Relaxed structures: amorphous Al0.5Ta0.5O1.22N0.52 on GaN

The learned potential PET-MAD made the insulator by melting and quenching. DFT then relaxed each cell, the stacks only partly.

A periodic stack with two interfaces, and hydrogen caps where the channel is cut (Al21Ga120H18N144O57Ta21), relaxed in r2SCAN:
381
Lattice="9.5674 5.5237 0 -9.5674 5.5237 0 0 0 46.0708" pbc="T T T"
Ga -1.552 2.79 0.047
Ga -1.526 8.303 0.042
Ga 1.625 8.277 0.019
Ga -4.743 8.299 0.332
N -7.934 4.607 0.602
N -4.776 4.583 0.572
N 1.628 4.616 0.625
N -3.15 7.345 0.616
N 3.241 7.336 0.576
N -6.348 7.358 0.622
N 0.046 1.844 0.684
N -3.148 1.854 0.657
N -1.544 4.638 0.689
N 4.868 4.627 0.671
N 7.987 4.621 0.676
N 0.044 7.367 0.693
Ga -4.787 4.597 2.548
Ga -3.183 1.845 2.587
Ga 0.001 1.84 2.599
Ga -7.972 4.606 2.563
Ga -1.582 4.607 2.599
Ga 1.59 4.607 2.576
Ga 4.799 4.629 2.63
Ga 7.974 4.613 2.594
Ga -6.395 7.351 2.607
Ga -3.165 7.35 2.616
Ga 0.008 7.36 2.606
Ga 3.198 7.365 2.561
N 0 0 3.237
N -4.784 2.762 3.237
N -1.595 2.762 3.237
N 1.595 2.762 3.237
N 4.784 2.762 3.237
N -6.378 5.524 3.237
N -3.189 5.524 3.237
N 0 5.524 3.237
N 3.189 5.524 3.237
N 6.378 5.524 3.237
N -1.595 8.286 3.237
N 1.595 8.286 3.237
Ga 0 0 5.194
Ga -4.784 2.762 5.194
Ga -1.595 2.762 5.194
Ga 1.595 2.762 5.194
Ga 4.784 2.762 5.194
Ga -6.378 5.524 5.194
Ga -3.189 5.524 5.194
Ga 0 5.524 5.194
Ga 3.189 5.524 5.194
Ga 6.378 5.524 5.194
Ga -1.595 8.286 5.194
Ga 1.595 8.286 5.194
N -3.189 1.841 5.835
N 0 1.841 5.835
N 3.189 1.841 5.835
N -7.973 4.603 5.835
N -4.784 4.603 5.835
N -1.595 4.603 5.835
N 1.595 4.603 5.835
N 4.784 4.603 5.835
N 7.973 4.603 5.835
N -3.189 7.365 5.835
N 0 7.365 5.835
N 3.189 7.365 5.835
Ga -3.189 1.841 7.792
Ga 0 1.841 7.792
Ga 3.189 1.841 7.792
Ga -7.973 4.603 7.792
Ga -4.784 4.603 7.792
Ga -1.595 4.603 7.792
Ga 1.595 4.603 7.792
Ga 4.784 4.603 7.792
Ga 7.973 4.603 7.792
Ga -3.189 7.365 7.792
Ga 0 7.365 7.792
Ga 3.189 7.365 7.792
N 0 0 8.432
N -4.784 2.762 8.432
N -1.595 2.762 8.432
N 1.595 2.762 8.432
N 4.784 2.762 8.432
N -6.378 5.524 8.432
N -3.189 5.524 8.432
N 0 5.524 8.432
N 3.189 5.524 8.432
N 6.378 5.524 8.432
N -1.595 8.286 8.432
N 1.595 8.286 8.432
Ga 0 0 10.389
Ga -4.784 2.762 10.389
Ga -1.595 2.762 10.389
Ga 1.595 2.762 10.389
Ga 4.784 2.762 10.389
Ga -6.378 5.524 10.389
Ga -3.189 5.524 10.389
Ga 0 5.524 10.389
Ga 3.189 5.524 10.389
Ga 6.378 5.524 10.389
Ga -1.595 8.286 10.389
Ga 1.595 8.286 10.389
N -3.189 1.841 11.029
N 0 1.841 11.029
N 3.189 1.841 11.029
N -7.973 4.603 11.029
N -4.784 4.603 11.029
N -1.595 4.603 11.029
N 1.595 4.603 11.029
N 4.784 4.603 11.029
N 7.973 4.603 11.029
N -3.189 7.365 11.029
N 0 7.365 11.029
N 3.189 7.365 11.029
H -3.189 1.841 12.049
H 0 1.841 12.049
H 3.189 1.841 12.049
H -7.973 4.603 12.049
H -1.595 4.603 12.049
H 4.784 4.603 12.049
H -3.189 7.365 12.049
H 0 7.365 12.049
H 3.189 7.365 12.049
H -3.189 1.841 16.009
H 0 1.841 16.009
H 3.189 1.841 16.009
H -7.973 4.603 16.009
H -1.595 4.603 16.009
H 4.784 4.603 16.009
H -3.189 7.365 16.009
H 0 7.365 16.009
H 3.189 7.365 16.009
N -3.189 1.841 17.029
N 0 1.841 17.029
N 3.189 1.841 17.029
N -7.973 4.603 17.029
N -4.784 4.603 17.029
N -1.595 4.603 17.029
N 1.595 4.603 17.029
N 4.784 4.603 17.029
N 7.973 4.603 17.029
N -3.189 7.365 17.029
N 0 7.365 17.029
N 3.189 7.365 17.029
Ga 0 0 17.669
Ga -4.784 2.762 17.669
Ga -1.595 2.762 17.669
Ga 1.595 2.762 17.669
Ga 4.784 2.762 17.669
Ga -6.378 5.524 17.669
Ga -3.189 5.524 17.669
Ga 0 5.524 17.669
Ga 3.189 5.524 17.669
Ga 6.378 5.524 17.669
Ga -1.595 8.286 17.669
Ga 1.595 8.286 17.669
N 0 0 19.626
N -4.784 2.762 19.626
N -1.595 2.762 19.626
N 1.595 2.762 19.626
N 4.784 2.762 19.626
N -6.378 5.524 19.626
N -3.189 5.524 19.626
N 0 5.524 19.626
N 3.189 5.524 19.626
N 6.378 5.524 19.626
N -1.595 8.286 19.626
N 1.595 8.286 19.626
Ga -3.189 1.841 20.266
Ga 0 1.841 20.266
Ga 3.189 1.841 20.266
Ga -7.973 4.603 20.266
Ga -4.784 4.603 20.266
Ga -1.595 4.603 20.266
Ga 1.595 4.603 20.266
Ga 4.784 4.603 20.266
Ga 7.973 4.603 20.266
Ga -3.189 7.365 20.266
Ga 0 7.365 20.266
Ga 3.189 7.365 20.266
N -3.189 1.841 22.223
N 0 1.841 22.223
N 3.189 1.841 22.223
N -7.973 4.603 22.223
N -4.784 4.603 22.223
N -1.595 4.603 22.223
N 1.595 4.603 22.223
N 4.784 4.603 22.223
N 7.973 4.603 22.223
N -3.189 7.365 22.223
N 0 7.365 22.223
N 3.189 7.365 22.223
Ga 0 0 22.863
Ga -4.784 2.762 22.863
Ga -1.595 2.762 22.863
Ga 1.595 2.762 22.863
Ga 4.784 2.762 22.863
Ga -6.378 5.524 22.863
Ga -3.189 5.524 22.863
Ga 0 5.524 22.863
Ga 3.189 5.524 22.863
Ga 6.378 5.524 22.863
Ga -1.595 8.286 22.863
Ga 1.595 8.286 22.863
N 0 0 24.82
N -4.784 2.762 24.82
N -1.595 2.762 24.82
N 1.595 2.762 24.82
N 4.784 2.762 24.82
N -6.378 5.524 24.82
N -3.189 5.524 24.82
N 0 5.524 24.82
N 3.189 5.524 24.82
N 6.378 5.524 24.82
N -1.595 8.286 24.82
N 1.595 8.286 24.82
Ga 3.182 1.85 25.396
Ga 4.769 4.605 25.437
Ga -0.008 1.839 25.503
Ga -4.771 4.595 25.461
Ga -1.588 4.6 25.465
Ga 1.585 4.594 25.476
Ga -3.18 7.369 25.456
Ga -0.009 7.358 25.485
Ga 3.191 7.385 25.494
Ga 6.363 7.371 25.482
Ga -1.585 10.124 25.476
Ga 1.562 10.124 25.47
N -6.406 7.339 27.323
N -4.797 4.617 27.446
N -1.628 4.589 27.393
N 1.567 4.551 27.407
N 4.692 4.583 27.386
N 7.961 4.609 27.399
N -0.041 7.344 27.421
N -3.209 7.387 27.397
N 6.287 7.36 27.445
N -0.053 1.855 27.458
N 3.162 7.44 27.451
N 1.52 10.158 27.47
Ga -6.422 5.515 27.791
Ga 4.72 2.73 27.927
Ga 6.307 5.47 27.935
Ga -1.665 2.769 28.03
Ga -3.182 5.56 28.042
Ga 3.115 5.552 28.004
Ga 1.584 2.716 28.099
Ga -0.018 5.476 28.113
Ga -1.611 8.307 28.089
Ga 1.519 8.299 28.088
Ga -4.832 2.798 28.235
Ga -0.071 0.052 28.26
O 1.876 2.189 29.802
O 6.228 5.27 29.782
O 2.796 5.878 29.755
O -4.965 8.057 29.813
O -2.017 2.614 29.916
O -2.944 5.518 29.859
O 1.219 8.389 29.915
N -0.024 5.454 29.97
N -1.751 8.294 30.023
O -4.687 3.24 30.066
N 9.137 5.547 30.113
Al 7.451 6.375 30.427
Al -3.048 3.949 30.765
Al -6.366 7.211 30.811
Ta -3.447 8.796 30.82
Al -1.523 6.394 30.876
O -6.365 5.375 31
Ta 1.547 6.522 30.988
Al -0.136 9.128 30.97
Al -0.038 4.113 31.35
Al -0.017 0.859 31.815
O -0.12 7.367 31.763
O 2.909 7.62 31.823
Ta -5.822 3.785 31.887
N -1.661 4.744 31.938
O -3.284 7.346 32.014
O 0.528 2.552 32.126
O 1.489 4.888 32.064
O 7.717 6.571 32.149
O 6.191 4.449 32.235
O -4.017 3.943 32.334
N 3.435 2.35 32.467
N -0.033 10.2 32.613
Al 2.018 3.356 32.948
Al 7.628 4.998 33.035
Al -4.6 7.474 33.385
Ta -2.496 4.916 33.729
O -6.368 3.754 33.772
O -3.962 6.014 34.15
O 1.682 4.091 34.517
O -0.905 5.735 34.524
Al -0.032 10.215 34.504
N -2.441 3.278 34.614
O 4.989 3.271 34.551
N -1.8 9.54 34.647
O -0.551 0.916 34.737
O 6.053 6.134 35.293
Ta 0.646 5.287 35.481
Ta -2.041 1.758 35.591
Ta 6.168 4.203 35.587
Ta 2.717 8.775 35.573
N 1.013 9.561 35.811
N 1.595 6.851 36.158
O -6.001 4.569 36.573
N 4.051 7.538 36.836
O 0.081 4.235 36.878
O 8.202 5.548 37.232
N -3.659 8.822 37.316
N -2.42 2.559 37.42
O -2.234 5.878 37.412
Al 0.056 9.967 37.392
O 3.292 4.819 37.489
Ta 2.677 6.707 37.806
O -5.651 6.887 37.811
Ta -2.369 7.622 38.112
Al 5.358 7.952 38.066
O -0.741 8.528 38.072
Al -2.45 4.326 38.188
Ta 3.81 3.144 38.297
N -8.265 5.443 38.333
Ta -6.318 4.888 38.479
Al 7.644 6.606 38.475
Al 0.469 4.127 38.578
N 1.819 2.913 38.935
N -4.155 4.078 38.982
N 2.685 8.558 38.978
O 1.027 5.693 39.081
O 5.953 6.468 39.13
O -1.143 4.008 39.402
Ta 1.377 1.215 39.733
O -0.739 1.454 39.749
O 4.579 3.822 39.859
N -3.047 7.312 39.859
O 3.329 6.301 39.967
Al 4.889 5.507 40.214
N -6.443 6.011 40.152
Al 1.803 5.664 40.627
Al -1.29 2.823 40.78
Al -4.168 4.039 40.814
Al 2.839 8.105 40.822
O 4.566 8.128 41.434
O 1.461 7.093 41.597
Ta -3.377 7.28 41.644
O -2.738 3.413 41.687
O 2.232 4.37 41.671
O 1.324 1.194 41.843
O -4.47 5.492 41.799
O 5.216 5.735 41.911
O 2.565 9.554 41.884
O -0.257 3.537 41.996
O -0.271 9.18 42.045
O -1.667 6.45 42.126
O -1.681 1.181 42.151
Ta -6.467 5.721 42.225
O -2.989 9.04 42.168
O -5.372 7.747 42.519
Ta 5.971 7.201 42.743
Ta 2.993 3.587 43.126
Ta 0.182 7.56 43.126
Ta -1.563 9.981 43.167
Ta -0.003 1.848 43.326
Ta -1.44 4.721 43.268
O -6.378 5.617 44.122
N -0.052 5.749 44.115
N -0.198 0.172 44.199
N 1.624 2.713 44.153
O 6.56 5.663 44.154
O 5.063 7.938 44.188
N -1.355 2.986 44.269
O 3.563 4.857 44.333
O -2.947 5.302 44.251
O 1.501 8.114 44.26
N -1.314 8.472 44.272
Ga -6.356 5.513 45.944
Ga -4.72 2.732 45.992
Ga 0.037 5.556 46.025
Ga 6.45 5.573 46.017
Ga 1.603 2.773 46.06
Ga -9.551 5.527 46.055
Ga -3.149 5.477 46.055
Ga 3.245 5.479 46.062

A periodic stack with two interfaces, and hydrogen caps where the channel is cut (Al21Ga120H18N144O57Ta21), relaxed in r2SCAN:
381
Lattice="9.5674 5.5237 0 -9.5674 5.5237 0 0 0 46.2596" pbc="T T T"
Ga -6.4 5.529 0.025
Ga 1.617 8.331 0.022
Ga -3.172 5.51 0.074
Ga 4.77 2.807 0.289
N 6.354 7.377 0.517
N -0.027 1.847 0.633
N 3.159 1.879 0.603
N -4.792 4.591 0.583
N -3.188 7.394 0.619
N 0.004 7.358 0.614
N 3.203 7.393 0.629
N -1.559 10.116 0.645
N -8.001 4.65 0.675
N -1.573 4.617 0.708
N 1.552 4.59 0.665
N 4.786 4.64 0.675
Ga -3.2 1.851 2.525
Ga -0.006 1.837 2.571
Ga 3.165 1.84 2.607
Ga -4.789 4.585 2.555
Ga -1.578 4.599 2.618
Ga 1.584 4.602 2.586
Ga 4.784 4.629 2.626
Ga -3.172 7.365 2.615
Ga 0.005 7.36 2.573
Ga 3.197 7.377 2.562
Ga -1.58 10.128 2.577
Ga 1.579 10.132 2.593
N 0 0 3.237
N -4.784 2.762 3.237
N -1.595 2.762 3.237
N 1.595 2.762 3.237
N 4.784 2.762 3.237
N -6.378 5.524 3.237
N -3.189 5.524 3.237
N 0 5.524 3.237
N 3.189 5.524 3.237
N 6.378 5.524 3.237
N -1.595 8.286 3.237
N 1.595 8.286 3.237
Ga 0 0 5.194
Ga -4.784 2.762 5.194
Ga -1.595 2.762 5.194
Ga 1.595 2.762 5.194
Ga 4.784 2.762 5.194
Ga -6.378 5.524 5.194
Ga -3.189 5.524 5.194
Ga 0 5.524 5.194
Ga 3.189 5.524 5.194
Ga 6.378 5.524 5.194
Ga -1.595 8.286 5.194
Ga 1.595 8.286 5.194
N -3.189 1.841 5.835
N 0 1.841 5.835
N 3.189 1.841 5.835
N -7.973 4.603 5.835
N -4.784 4.603 5.835
N -1.595 4.603 5.835
N 1.595 4.603 5.835
N 4.784 4.603 5.835
N 7.973 4.603 5.835
N -3.189 7.365 5.835
N 0 7.365 5.835
N 3.189 7.365 5.835
Ga -3.189 1.841 7.792
Ga 0 1.841 7.792
Ga 3.189 1.841 7.792
Ga -7.973 4.603 7.792
Ga -4.784 4.603 7.792
Ga -1.595 4.603 7.792
Ga 1.595 4.603 7.792
Ga 4.784 4.603 7.792
Ga 7.973 4.603 7.792
Ga -3.189 7.365 7.792
Ga 0 7.365 7.792
Ga 3.189 7.365 7.792
N 0 0 8.432
N -4.784 2.762 8.432
N -1.595 2.762 8.432
N 1.595 2.762 8.432
N 4.784 2.762 8.432
N -6.378 5.524 8.432
N -3.189 5.524 8.432
N 0 5.524 8.432
N 3.189 5.524 8.432
N 6.378 5.524 8.432
N -1.595 8.286 8.432
N 1.595 8.286 8.432
Ga 0 0 10.389
Ga -4.784 2.762 10.389
Ga -1.595 2.762 10.389
Ga 1.595 2.762 10.389
Ga 4.784 2.762 10.389
Ga -6.378 5.524 10.389
Ga -3.189 5.524 10.389
Ga 0 5.524 10.389
Ga 3.189 5.524 10.389
Ga 6.378 5.524 10.389
Ga -1.595 8.286 10.389
Ga 1.595 8.286 10.389
N -3.189 1.841 11.029
N 0 1.841 11.029
N 3.189 1.841 11.029
N -7.973 4.603 11.029
N -4.784 4.603 11.029
N -1.595 4.603 11.029
N 1.595 4.603 11.029
N 4.784 4.603 11.029
N 7.973 4.603 11.029
N -3.189 7.365 11.029
N 0 7.365 11.029
N 3.189 7.365 11.029
H -3.189 1.841 12.049
H 0 1.841 12.049
H 3.189 1.841 12.049
H -7.973 4.603 12.049
H -1.595 4.603 12.049
H 4.784 4.603 12.049
H -3.189 7.365 12.049
H 0 7.365 12.049
H 3.189 7.365 12.049
H -3.189 1.841 16.009
H 0 1.841 16.009
H 3.189 1.841 16.009
H -7.973 4.603 16.009
H -1.595 4.603 16.009
H 4.784 4.603 16.009
H -3.189 7.365 16.009
H 0 7.365 16.009
H 3.189 7.365 16.009
N -3.189 1.841 17.029
N 0 1.841 17.029
N 3.189 1.841 17.029
N -7.973 4.603 17.029
N -4.784 4.603 17.029
N -1.595 4.603 17.029
N 1.595 4.603 17.029
N 4.784 4.603 17.029
N 7.973 4.603 17.029
N -3.189 7.365 17.029
N 0 7.365 17.029
N 3.189 7.365 17.029
Ga 0 0 17.669
Ga -4.784 2.762 17.669
Ga -1.595 2.762 17.669
Ga 1.595 2.762 17.669
Ga 4.784 2.762 17.669
Ga -6.378 5.524 17.669
Ga -3.189 5.524 17.669
Ga 0 5.524 17.669
Ga 3.189 5.524 17.669
Ga 6.378 5.524 17.669
Ga -1.595 8.286 17.669
Ga 1.595 8.286 17.669
N 0 0 19.626
N -4.784 2.762 19.626
N -1.595 2.762 19.626
N 1.595 2.762 19.626
N 4.784 2.762 19.626
N -6.378 5.524 19.626
N -3.189 5.524 19.626
N 0 5.524 19.626
N 3.189 5.524 19.626
N 6.378 5.524 19.626
N -1.595 8.286 19.626
N 1.595 8.286 19.626
Ga -3.189 1.841 20.266
Ga 0 1.841 20.266
Ga 3.189 1.841 20.266
Ga -7.973 4.603 20.266
Ga -4.784 4.603 20.266
Ga -1.595 4.603 20.266
Ga 1.595 4.603 20.266
Ga 4.784 4.603 20.266
Ga 7.973 4.603 20.266
Ga -3.189 7.365 20.266
Ga 0 7.365 20.266
Ga 3.189 7.365 20.266
N -3.189 1.841 22.223
N 0 1.841 22.223
N 3.189 1.841 22.223
N -7.973 4.603 22.223
N -4.784 4.603 22.223
N -1.595 4.603 22.223
N 1.595 4.603 22.223
N 4.784 4.603 22.223
N 7.973 4.603 22.223
N -3.189 7.365 22.223
N 0 7.365 22.223
N 3.189 7.365 22.223
Ga 0 0 22.863
Ga -4.784 2.762 22.863
Ga -1.595 2.762 22.863
Ga 1.595 2.762 22.863
Ga 4.784 2.762 22.863
Ga -6.378 5.524 22.863
Ga -3.189 5.524 22.863
Ga 0 5.524 22.863
Ga 3.189 5.524 22.863
Ga 6.378 5.524 22.863
Ga -1.595 8.286 22.863
Ga 1.595 8.286 22.863
N 0 0 24.82
N -4.784 2.762 24.82
N -1.595 2.762 24.82
N 1.595 2.762 24.82
N 4.784 2.762 24.82
N -6.378 5.524 24.82
N -3.189 5.524 24.82
N 0 5.524 24.82
N 3.189 5.524 24.82
N 6.378 5.524 24.82
N -1.595 8.286 24.82
N 1.595 8.286 24.82
Ga 1.587 4.604 25.439
Ga 4.792 4.595 25.45
Ga 0.005 7.362 25.44
Ga -3.186 1.845 25.473
Ga -0.012 1.846 25.464
Ga -7.963 4.605 25.473
Ga -4.786 4.604 25.474
Ga -1.595 4.598 25.51
Ga 7.971 4.608 25.481
Ga -6.37 7.356 25.509
Ga -3.196 7.36 25.454
Ga 3.194 7.373 25.465
N -3.175 1.836 27.396
N -0.018 1.846 27.409
N -7.944 4.606 27.421
N -4.781 4.601 27.407
N 1.577 4.594 27.377
N 4.8 4.572 27.388
N -3.207 7.348 27.382
N 0.013 7.349 27.358
N 3.202 7.359 27.422
N -1.588 4.595 27.533
N 7.981 4.611 27.477
N -6.362 7.343 27.54
Ga 3.196 5.507 27.926
Ga 1.572 2.755 28.011
Ga -9.533 5.536 28.014
Ga -1.589 8.253 27.995
Ga -4.763 2.754 28.091
Ga -3.213 5.524 28.075
Ga 6.358 5.543 28.069
Ga 0.023 5.55 28.058
Ga -4.739 8.283 28.106
Ga 1.595 8.263 28.057
Ga -1.619 2.725 28.182
Ga -6.344 5.464 28.166
O 3.177 5.117 29.748
N -1.647 7.833 29.803
O 0.387 0.223 29.889
N -4.542 2.905 29.925
O 1.287 2.929 29.86
O 5.982 5.636 29.881
O -3.522 5.677 29.932
N 1.342 8.348 29.903
O 0.409 5.711 29.967
O -4.416 8.452 30.005
N -1.641 2.369 30.066
O -6.3 5.121 30.055
Al 4.733 4.628 30.706
Al -0.096 7.523 30.788
Al -4.646 4.546 30.938
Ta 1.649 4.534 30.886
Ta 1.536 9.907 30.949
Ta -2.968 7.339 30.995
Ta 6.12 7.446 31.123
Ta -0.246 1.658 31.177
O 3.373 4.011 31.838
O 4.789 6.014 32.025
O -1.258 6.596 32.001
O 0.536 3.299 32.141
O -2.907 8.979 32.11
N 0.002 9.111 32.066
N 7.907 6.319 32.195
O -3.758 3.377 32.261
O -4.316 5.923 32.258
O -8.417 6.034 32.327
O -6.755 4.093 32.45
N 1.598 5.937 32.554
Ta -1.525 10.074 32.945
Ta 3.326 5.448 33.267
Al -0.164 6.363 33.375
Ta -7.799 4.928 33.847
Al 0.967 3.458 33.87
O 2.729 3.772 34.242
Ta -4.546 5.629 34.152
O -0.037 4.867 34.348
N -6.407 6.045 34.518
O -0.162 10.405 34.546
O -0.832 7.484 34.625
O 0.669 2.042 34.732
N 6.921 4.42 34.671
N -4.142 7.312 34.744
N 4.151 6.289 34.861
N 1.989 8.581 34.905
Al -2.523 8.077 35.151
Al 3.611 2.472 35.328
O -2.535 5.083 35.525
O -4.893 4.019 35.687
Al 5.401 5.078 35.707
Al -0.803 4.944 35.941
Ta 3.574 7.916 35.871
O 4.442 3.746 36.332
Ta 8.302 4.926 36.273
Ta 0.634 7.941 36.332
Al 0.708 2.164 36.462
O 2.495 2.242 36.783
Al -3.623 4.592 36.821
O 6.612 5.806 36.837
O -0.407 0.893 36.921
O -0.067 6.242 36.939
N -2.203 8.552 36.908
N -0.147 3.659 37.092
O 0.178 9.504 37.183
N 2.234 7.691 37.31
O 2.403 5.048 37.638
O 4.558 7.062 37.568
O -3.055 3.212 37.703
O -3.915 6.091 37.689
Al 3.166 3.466 37.962
Al 6.236 6.895 38.222
Ta -3.29 7.752 38.263
Al -1.416 3.353 38.365
Al 0.732 4.833 38.382
Al 3.117 6.457 38.394
O 4.782 3.277 38.865
O -1.695 1.928 39.286
O 1.761 3.37 39.299
O -1.035 4.762 39.272
O -2.104 7.384 39.623
O 0.815 6.269 39.708
N 6.03 5.902 39.8
O 3.372 5.84 40.025
Al -0.925 6.233 40.203
Ta -2.648 1.761 40.972
Al 2.03 2.987 41.021
Ta 5.013 4.643 40.969
Al 1.94 5.913 41.014
O -4.275 2.794 41.191
O 3.738 3.266 41.277
O 1.123 1.728 41.909
N -1.458 3.248 41.939
O 6.542 3.832 41.872
O 1.487 4.457 41.941
N -6.646 4.451 41.968
O -0.888 6.24 41.997
N 7.892 6.198 42.211
O -3.479 5.146 42.271
O 4.739 5.873 42.304
N 0.015 9.222 42.291
O 2.052 6.991 42.381
Ta -4.938 3.94 42.53
Ta -0.359 1.937 43.095
Ta -1.777 4.819 43.119
Ta -1.773 10.002 43.152
Ta -7.923 4.771 43.347
Ta 0.28 7.676 43.254
Al 3.625 6.704 43.418
Al 1.59 4.565 43.739
N 4.506 8.249 44.075
N -0.104 0.212 44.228
O 0.064 5.518 44.275
O -1.353 8.236 44.342
O 1.218 2.937 44.354
O -1.436 3.101 44.412
N 1.491 8.625 44.424
O 6.592 4.975 44.506
N 2.998 5.391 44.453
O -6.625 5.575 44.481
O -2.723 5.493 44.6
Ga 4.734 8.286 45.997
Ga -0.013 0.032 46.156
Ga 1.524 2.78 46.201
Ga -0.016 5.519 46.237
Ga 6.407 5.494 46.247
Ga -1.569 8.295 46.216
Ga -1.595 2.813 46.25
Ga 3.145 5.531 46.253
